Relaxed structures: TaNb11

The outermost plane of Nb on both faces of a (001) film of TaNb11 was replaced by Ti, Cr or W. The film has 36 atoms in its cell. They relaxed, at the in-plane lattice that an earlier step gave it.

A (001) film of TaNb11, about 15 Å thick, relaxed in PBEsol:
36
Lattice="4.6335 0 0 0 9.2328 0 0 0 26.1326" pbc="T T F"
Nb 0 0 6.69
Nb 2.317 2.3 6.672
Nb 0 4.616 6.657
Nb 2.317 6.933 6.672
Nb 2.317 0 8.129
Nb 0 2.323 8.127
Ta 2.317 4.616 8.136
Nb 0 6.909 8.127
Nb 0 0 9.757
Nb 2.317 2.298 9.753
Nb 0 4.616 9.759
Nb 2.317 6.935 9.753
Nb 2.317 0 11.444
Nb 0 2.322 11.451
Nb 2.317 4.616 11.45
Nb 0 6.91 11.451
Ta 0 0 13.066
Nb 2.317 2.287 13.066
Nb 0 4.616 13.066
Nb 2.317 6.946 13.066
Nb 2.317 0 14.688
Nb 0 2.322 14.682
Nb 2.317 4.616 14.682
Nb 0 6.91 14.682
Nb 0 0 16.375
Nb 2.317 2.298 16.379
Nb 0 4.616 16.374
Nb 2.317 6.935 16.379
Nb 2.317 0 18.004
Nb 0 2.323 18.006
Ta 2.317 4.616 17.997
Nb 0 6.909 18.006
Nb 0 0 19.443
Nb 2.317 2.3 19.46
Nb 0 4.616 19.475
Nb 2.317 6.933 19.46

A (001) film of TaNb11, about 15 Å thick, with Ti for the outermost Nb, relaxed in PBEsol:
36
Lattice="4.6335 0 0 0 9.2328 0 0 0 25.8179" pbc="T T F"
Ti 2.317 2.304 6.525
Ti 0 4.616 6.506
Ti 2.317 6.928 6.525
Ti 0 0 6.55
Nb 2.317 0 8.005
Nb 0 2.332 7.992
Ta 2.317 4.616 8.011
Nb 0 6.9 7.992
Nb 0 0 9.619
Nb 2.317 2.298 9.612
Nb 0 4.616 9.616
Nb 2.317 6.934 9.612
Nb 2.317 0 11.274
Nb 0 2.318 11.281
Nb 2.317 4.616 11.273
Nb 0 6.915 11.281
Ta 0 0 12.909
Nb 2.317 2.288 12.909
Nb 0 4.616 12.909
Nb 2.317 6.944 12.909
Nb 2.317 0 14.543
Nb 0 2.318 14.537
Nb 2.317 4.616 14.545
Nb 0 6.915 14.537
Nb 0 0 16.199
Nb 2.317 2.298 16.206
Nb 0 4.616 16.201
Nb 2.317 6.934 16.206
Nb 2.317 0 17.813
Nb 0 2.332 17.826
Ta 2.317 4.616 17.807
Nb 0 6.9 17.826
Ti 0 0 19.268
Ti 2.317 2.304 19.293
Ti 0 4.616 19.312
Ti 2.317 6.928 19.293

A (001) film of TaNb11, about 15 Å thick, with Cr for the outermost Nb, spin-polarized, relaxed in PBEsol:
36
Lattice="4.6335 0 0 0 9.2328 0 0 0 25.8179" pbc="T T F"
Cr 0 0 6.745
Cr 2.317 2.31 6.745
Cr 2.317 6.922 6.745
Cr 0 4.616 6.751
Nb 2.317 0 7.975
Nb 0 2.329 7.978
Ta 2.317 4.616 7.993
Nb 0 6.904 7.978
Nb 0 0 9.672
Nb 2.317 2.301 9.674
Nb 0 4.616 9.682
Nb 2.317 6.932 9.674
Nb 2.317 0 11.267
Nb 0 2.314 11.277
Nb 2.317 4.616 11.28
Nb 0 6.919 11.277
Ta 0 0 12.909
Nb 2.317 2.286 12.909
Nb 0 4.616 12.909
Nb 2.317 6.947 12.909
Nb 0 2.314 14.541
Nb 2.317 4.616 14.538
Nb 0 6.919 14.541
Nb 2.317 0 14.551
Nb 0 0 16.146
Nb 2.317 2.301 16.144
Nb 0 4.616 16.136
Nb 2.317 6.932 16.144
Nb 2.317 0 17.842
Nb 0 2.329 17.84
Ta 2.317 4.616 17.825
Nb 0 6.904 17.84
Cr 0 0 19.073
Cr 2.317 2.31 19.073
Cr 0 4.616 19.067
Cr 2.317 6.922 19.073

A (001) film of TaNb11, about 15 Å thick, with W for the outermost Nb, relaxed in PBEsol:
36
Lattice="4.6335 0 0 0 9.2328 0 0 0 25.8179" pbc="T T F"
W 0 4.616 6.649
W 0 0 6.693
W 2.317 2.24 6.672
W 2.317 6.993 6.672
Ta 2.317 4.616 7.926
Nb 2.317 0 8.003
Nb 0 2.328 7.96
Nb 0 6.905 7.96
Nb 2.317 2.307 9.65
Nb 0 4.616 9.638
Nb 2.317 6.925 9.65
Nb 0 0 9.678
Nb 2.317 0 11.297
Nb 0 2.326 11.295
Nb 2.317 4.616 11.287
Nb 0 6.907 11.295
Ta 0 0 12.909
Nb 2.317 2.297 12.909
Nb 0 4.616 12.909
Nb 2.317 6.936 12.909
Nb 2.317 0 14.521
Nb 0 2.326 14.523
Nb 2.317 4.616 14.531
Nb 0 6.907 14.523
Nb 0 0 16.139
Nb 2.317 2.307 16.168
Nb 0 4.616 16.179
Nb 2.317 6.925 16.168
Nb 2.317 0 17.815
Nb 0 2.328 17.858
Ta 2.317 4.616 17.892
Nb 0 6.905 17.858
W 0 0 19.125
W 2.317 2.24 19.146
W 2.317 6.993 19.146
W 0 4.616 19.169
